Relaxed surfaces of Ti3Hg (Pm-3n)

Miller indices refer to the conventional cell with roughly a = 5.2 Å. A slab's termination, or an adsorbate's site, needn't be the most stable one. Unless it was free, the lattice is the bulk crystal's, which may come from another functional.

A (100) slab (8 Hg and 24 Ti atoms, net moment 6.5 μB), relaxed in r2SCAN with the first 16 atoms held:
32
Lattice="7.3219 0 0 0 7.3219 0 0 0 23.7503" pbc="T T F"
Ti 5.491 1.83 9.936
Ti 1.83 5.491 9.936
Hg 3.661 0 11.229
Ti 0.919 0.919 11.229
Ti 2.742 2.742 11.229
Hg 0 3.661 11.229
Ti 4.58 4.58 11.229
Ti 6.403 6.403 11.229
Ti 5.491 1.83 12.522
Ti 1.83 5.491 12.522
Hg 0 0 13.814
Ti 2.742 0.919 13.814
Ti 0.919 2.742 13.814
Hg 3.661 3.661 13.814
Ti 6.403 4.58 13.814
Ti 4.58 6.403 13.814
Ti 5.491 1.83 7.478
Ti 1.83 5.491 7.478
Hg 0.012 0.012 8.534
Hg 3.649 3.649 8.534
Ti 2.787 0.874 8.715
Ti 0.874 2.787 8.715
Ti 6.408 4.575 8.693
Ti 4.575 6.408 8.693
Ti 5.491 1.83 15.192
Ti 1.83 5.491 15.192
Ti 1.012 1.012 16.3
Ti 2.649 2.649 16.3
Ti 4.613 4.613 16.265
Ti 6.37 6.37 16.265
Hg 7.316 3.667 16.46
Hg 3.667 7.316 16.46

A (100) slab (8 Hg and 24 Ti atoms, net moment 7.7 μB), relaxed in r2SCAN:
32
Lattice="7.3219 0 0 0 7.3219 0 0 0 25.0432" pbc="T T F"
Ti 1.83 5.491 7.475
Hg 0.016 0.006 8.576
Hg 3.645 3.655 8.576
Ti 2.777 0.879 8.742
Ti 0.884 2.782 8.742
Ti 6.35 4.623 8.714
Ti 4.633 6.36 8.714
Ti 5.491 1.83 9.82
Ti 1.83 5.491 9.926
Ti 0.917 0.955 11.19
Ti 2.744 2.706 11.19
Ti 4.597 4.559 11.225
Ti 6.386 6.424 11.225
Hg 7.301 3.68 11.26
Hg 3.682 7.303 11.26
Ti 5.491 1.83 12.523
Ti 1.83 5.491 12.52
Hg 0.021 0.019 13.784
Ti 2.725 0.898 13.818
Ti 0.936 2.763 13.818
Hg 3.64 3.642 13.784
Ti 6.405 4.615 13.853
Ti 4.578 6.367 13.853
Ti 5.491 1.83 15.117
Ti 1.83 5.491 15.223
Ti 0.972 0.962 16.329
Ti 2.689 2.699 16.329
Ti 4.545 4.54 16.301
Ti 6.438 6.443 16.301
Hg 7.306 3.667 16.467
Hg 3.677 7.316 16.467
Ti 5.491 1.83 17.568

A (210) slab (20 Hg and 60 Ti atoms, net moment 9.1 μB), relaxed in r2SCAN:
80
Lattice="10.3547 0 0 0 11.5743 0 0 0 26.2666" pbc="T T F"
Hg 0 6.766 7.437
Ti 0 0.04 8.06
Ti 5.177 11.569 8.179
Hg 2.596 10.36 8.401
Hg 7.759 10.36 8.401
Ti 2.558 1.696 8.489
Ti 7.797 1.696 8.489
Ti 2.681 7.424 8.473
Ti 7.674 7.424 8.473
Ti 3.888 4.699 8.62
Ti 6.467 4.699 8.62
Ti 1.368 4.545 8.67
Ti 8.987 4.545 8.67
Ti 5.177 9.211 9.112
Ti 0 9.261 9.105
Hg 0 2.316 9.627
Hg 5.177 2.371 9.581
Ti 0 6.89 10.234
Ti 5.177 6.901 10.2
Ti 2.585 2.877 10.811
Ti 7.77 2.877 10.811
Ti 2.592 8.622 10.76
Ti 7.762 8.622 10.76
Ti 1.263 11.546 10.765
Ti 9.092 11.546 10.765
Ti 3.898 11.57 10.759
Ti 6.457 11.57 10.759
Hg 2.602 5.77 10.884
Hg 7.753 5.77 10.884
Ti 0 4.624 11.423
Ti 5.177 4.625 11.434
Hg 0 9.229 11.956
Hg 5.177 9.238 11.955
Ti 0 2.298 12.557
Ti 5.177 2.308 12.574
Hg 2.587 1.15 13.133
Hg 7.768 1.15 13.133
Ti 1.285 6.937 13.133
Ti 3.9 6.937 13.133
Ti 6.455 6.937 13.133
Ti 9.07 6.937 13.133
Ti 2.581 9.836 13.077
Ti 7.774 9.836 13.077
Ti 2.581 4.039 13.19
Ti 7.774 4.039 13.19
Ti 0 0.002 13.71
Ti 5.177 11.566 13.693
Hg 0 4.646 14.31
Hg 5.177 4.637 14.311
Ti 5.177 9.25 14.832
Ti 0 9.251 14.844
Hg 2.602 8.104 15.382
Hg 7.753 8.104 15.382
Ti 1.263 2.328 15.502
Ti 3.898 2.305 15.507
Ti 6.457 2.305 15.507
Ti 9.092 2.328 15.502
Ti 2.592 5.253 15.507
Ti 7.762 5.253 15.507
Ti 2.585 10.997 15.456
Ti 7.77 10.997 15.456
Ti 0 6.985 16.032
Ti 5.177 6.973 16.067
Hg 0 11.559 16.639
Hg 5.177 11.504 16.686
Ti 0 4.614 17.161
Ti 5.177 4.664 17.155
Ti 3.888 9.176 17.646
Ti 6.467 9.176 17.646
Ti 1.368 9.329 17.596
Ti 8.987 9.329 17.596
Ti 2.558 0.604 17.778
Ti 7.797 0.604 17.778
Ti 2.681 6.45 17.794
Ti 7.674 6.45 17.794
Hg 2.596 3.515 17.866
Hg 7.759 3.515 17.866
Ti 5.177 2.305 18.088
Ti 0 2.261 18.207
Hg 0 7.109 18.83

A (211) slab (12 Hg and 36 Ti atoms, net moment 1.9 μB), relaxed in r2SCAN:
48
Lattice="7.3219 0 0 0 8.9641 0 0 0 26.3211" pbc="T T F"
Ti 1.095 0.829 7.427
Ti 6.227 5.311 7.427
Ti 5.546 2.164 7.863
Hg 3.569 4.353 7.853
Ti 1.776 6.646 7.863
Hg 3.753 8.835 7.853
Ti 0.832 3.728 8.435
Ti 6.49 8.211 8.435
Ti 2.743 2.153 9.44
Ti 4.579 6.635 9.44
Ti 5.514 3.71 9.94
Ti 1.808 8.192 9.94
Hg 7.321 1.485 10.021
Hg 0.001 5.967 10.021
Ti 4.6 0.704 10.514
Ti 2.722 5.186 10.514
Ti 0.913 3.722 11.575
Ti 6.409 8.205 11.575
Ti 1.831 0.731 12.114
Hg 3.664 2.961 12.087
Ti 5.49 5.213 12.114
Hg 3.658 7.443 12.087
Ti 6.387 2.242 12.648
Ti 0.935 6.725 12.648
Ti 4.596 0.721 13.673
Ti 2.726 5.203 13.673
Hg 7.319 0.003 14.234
Ti 1.829 2.233 14.207
Hg 0.003 4.485 14.234
Ti 5.492 6.715 14.207
Ti 4.574 3.723 14.746
Ti 2.748 8.205 14.746
Ti 6.383 2.26 15.807
Ti 0.939 6.742 15.807
Hg 3.662 1.479 16.3
Hg 3.66 5.961 16.3
Ti 1.853 3.736 16.381
Ti 5.469 8.218 16.381
Ti 0.918 0.811 16.881
Ti 6.404 5.293 16.881
Ti 4.492 3.717 17.886
Ti 2.829 8.199 17.886
Ti 5.437 0.799 18.458
Hg 7.23 3.093 18.468
Ti 1.885 5.281 18.458
Hg 0.092 7.575 18.468
Ti 2.566 2.135 18.894
Ti 4.756 6.617 18.894

A (111) slab (16 Hg and 48 Ti atoms, net moment 6.7 μB), relaxed in r2SCAN:
64
Lattice="7.3219 0 0 0 12.6725 0 0 0 26.6521" pbc="T T F"
Hg 0.005 12.653 7.435
Ti 1.007 2.652 8.145
Ti 4.444 12.207 8.133
Ti 5.618 3.997 8.182
Ti 0.776 5.798 8.191
Ti 4.645 9.1 8.245
Ti 1.822 10.413 8.174
Hg 3.659 2.14 8.822
Hg 7.316 8.394 8.774
Ti 5.437 6.282 9.519
Ti 1.868 0.005 9.616
Ti 6.376 1.598 9.592
Ti 2.715 4.74 9.558
Ti 2.749 7.865 9.598
Ti 6.349 11.072 9.585
Hg 7.321 4.206 10.393
Hg 3.629 10.562 10.389
Ti 5.485 8.461 11.025
Ti 0.915 9.996 11.04
Ti 4.567 0.509 11.075
Ti 1.822 2.114 11.092
Ti 4.572 3.681 11.086
Ti 0.89 6.833 11.055
Hg 3.658 6.317 11.824
Hg 0 12.657 11.826
Ti 6.397 2.616 12.588
Ti 1.837 4.219 12.604
Ti 6.381 5.805 12.571
Ti 2.73 8.955 12.553
Ti 5.496 10.561 12.588
Ti 2.729 12.146 12.596
Hg 3.668 2.102 13.346
Hg 7.315 8.436 13.306
Ti 1.824 6.32 14.048
Ti 0.931 1.584 14.099
Ti 4.602 4.733 14.081
Ti 4.586 7.922 14.064
Ti 0.932 11.064 14.056
Ti 5.487 12.65 14.064
Hg 0.003 4.221 14.828
Hg 3.661 10.554 14.826
Ti 2.746 0.543 15.612
Ti 5.498 2.077 15.627
Ti 2.771 3.705 15.597
Ti 6.411 6.857 15.566
Ti 1.839 8.424 15.56
Ti 6.415 10.03 15.577
Hg 3.662 6.333 16.259
Hg 0.032 12.649 16.263
Ti 1.793 10.533 17.037
Ti 0.912 2.674 17.054
Ti 5.546 4.257 17.133
Ti 0.946 5.799 17.094
Ti 4.607 8.94 17.06
Ti 4.634 12.139 17.067
Hg 0.002 8.399 17.831
Hg 3.667 2.144 17.878
Ti 6.338 1.438 18.407
Ti 1.839 0.125 18.479
Ti 2.885 4.74 18.462
Ti 5.365 6.542 18.47
Ti 2.654 7.886 18.507
Ti 6.538 11.003 18.519
Hg 3.656 10.558 19.217

A (110) slab (8 Hg and 24 Ti atoms, net moment 6.2 μB), relaxed in r2SCAN with the first 12 atoms held:
32
Lattice="5.1716 0 0 0 7.3219 0 0 0 28.4326" pbc="T T F"
Ti 2.586 4.58 11.922
Ti 0 6.403 11.922
Hg 2.586 0 12.841
Hg 0 3.661 12.841
Ti 0 0.919 13.761
Ti 2.586 2.742 13.761
Ti 1.293 5.491 14.672
Ti 3.879 5.491 14.672
Ti 2.586 0.919 15.583
Ti 0 2.742 15.583
Hg 0 0 16.502
Hg 2.586 3.661 16.502
Ti 1.289 5.464 7.582
Ti 3.883 5.464 7.582
Ti 2.586 0.866 8.282
Ti 0 2.702 8.26
Hg 0 0.023 9.147
Hg 2.586 3.576 9.127
Ti 0 4.546 10.068
Ti 2.586 6.393 10.093
Ti 1.293 1.827 11.01
Ti 3.879 1.827 11.01
Ti 0 4.582 17.381
Ti 2.586 6.407 17.417
Ti 1.294 1.823 18.413
Ti 3.878 1.823 18.413
Ti 2.586 4.578 19.194
Ti 0 6.384 19.187
Hg 0 3.743 20.193
Hg 2.586 7.252 20.216
Ti 0 0.991 20.828
Ti 2.586 2.716 20.935

A (310) slab (16 Hg and 48 Ti atoms, net moment 3.5 μB), relaxed in r2SCAN with the first 24 atoms held:
64
Lattice="5.1716 0 0 0 16.3723 0 0 0 27.3903" pbc="T T F"
Hg 2.586 0 11.443
Hg 0 8.186 11.443
Ti 2.586 13.509 11.847
Ti 0 1.233 11.854
Ti 1.293 10.642 12.262
Ti 3.879 10.642 12.262
Ti 0 3.678 12.669
Ti 2.586 7.775 12.676
Hg 2.586 4.912 13.08
Hg 0 13.098 13.08
Ti 2.586 2.048 13.484
Ti 0 6.145 13.491
Ti 1.293 15.554 13.899
Ti 3.879 15.554 13.899
Ti 0 8.59 14.306
Ti 2.586 12.687 14.314
Hg 0 1.637 14.718
Hg 2.586 9.823 14.718
Ti 2.586 6.96 15.121
Ti 0 11.057 15.129
Ti 1.293 4.093 15.536
Ti 3.879 4.093 15.536
Ti 0 13.502 15.944
Ti 2.586 1.226 15.951
Ti 1.233 12.2 7.542
Ti 3.939 12.2 7.542
Ti 2.586 9.634 7.672
Ti 0 5.426 7.993
Hg 2.586 6.632 8.064
Hg 0 14.754 8.131
Ti 2.586 3.75 8.606
Ti 0 7.84 8.606
Ti 1.285 0.805 9.093
Ti 3.887 0.805 9.093
Ti 2.586 14.363 9.294
Ti 0 10.219 9.4
Hg 0 3.241 9.724
Hg 2.586 11.461 9.88
Ti 2.586 8.618 10.169
Ti 0 12.69 10.203
Ti 1.289 5.737 10.587
Ti 3.882 5.737 10.587
Ti 2.586 2.866 11.008
Ti 0 15.155 11.022
Hg 0 6.561 16.324
Hg 2.586 14.74 16.321
Ti 0 15.952 16.73
Ti 2.586 11.882 16.787
Ti 1.291 9.006 17.198
Ti 3.88 9.006 17.198
Ti 0 2.033 17.562
Ti 2.586 6.114 17.575
Hg 2.586 3.24 18.08
Hg 0 11.486 18.054
Ti 0 4.528 18.311
Ti 2.586 0.385 18.41
Ti 1.321 13.876 18.7
Ti 3.851 13.876 18.7
Ti 0 6.936 19.142
Ti 2.586 11.018 19.22
Hg 0 16.235 19.603
Hg 2.586 8.168 19.704
Ti 0 9.41 19.842
Ti 2.586 5.358 19.927

A (321) slab (16 Hg and 48 Ti atoms, net moment 6.8 μB), relaxed in r2SCAN:
64
Lattice="8.9641 0 0 2.9969 11.1796 0 0 0 25.0775" pbc="T T F"
Ti 5.188 4.812 7.481
Ti 6.826 1.865 7.654
Hg 2.841 6.4 7.664
Hg 7.452 6.456 7.745
Ti 3.833 9.025 7.738
Ti 2.317 3.659 7.929
Ti 9.719 8.314 7.98
Ti 8.256 10.96 8.14
Ti 2.206 0.504 8.691
Ti 6.724 8.979 8.787
Hg 4.461 2.344 8.978
Hg 9.053 2.412 9.033
Ti 11.254 10.751 9.042
Ti 9.667 5.212 9.139
Ti 6.683 4.195 9.419
Ti 5.201 7.005 9.441
Ti 3.713 4.954 10.07
Ti 2.248 7.834 10.102
Ti 6.757 1.228 10.386
Ti 8.242 6.81 10.488
Hg 4.492 9.578 10.494
Hg 8.99 9.58 10.486
Ti 3.754 0.185 10.773
Ti 2.261 2.959 10.819
Ti 0.757 0.988 11.486
Ti 8.226 3.759 11.5
Ti 5.227 2.794 11.836
Hg 5.992 5.59 11.847
Hg 1.506 5.577 11.855
Ti 6.741 8.387 11.854
Ti 3.743 7.344 12.181
Ti 11.199 10.178 12.185
Ti 9.746 8.173 12.893
Ti 8.238 11.007 12.897
Hg 2.993 1.581 13.231
Hg 7.478 1.595 13.223
Ti 3.757 4.378 13.241
Ti 5.24 9.964 13.224
Ti 9.723 3.412 13.577
Ti 8.227 6.184 13.592
Ti 6.724 4.213 14.259
Ti 5.23 6.987 14.304
Ti 0.742 0.362 14.59
Hg 2.991 8.771 14.592
Hg 7.489 8.773 14.584
Ti 2.227 5.944 14.691
Ti 5.271 2.218 15.008
Ti 9.733 10.518 14.975
Ti 3.783 0.167 15.636
Ti 2.301 2.977 15.658
Ti 8.281 1.96 15.938
Hg 8.895 4.759 16.044
Ti 9.691 7.6 16.036
Hg 4.523 4.828 16.1
Ti 5.257 9.372 16.29
Ti 6.779 6.668 16.386
Ti 3.725 7.391 16.937
Ti 6.668 3.512 17.148
Ti 11.226 10.037 17.097
Hg 1.532 0.716 17.333
Ti 8.148 9.326 17.34
Hg 6.143 0.772 17.414
Ti 2.158 5.307 17.423
Ti 3.796 2.36 17.597
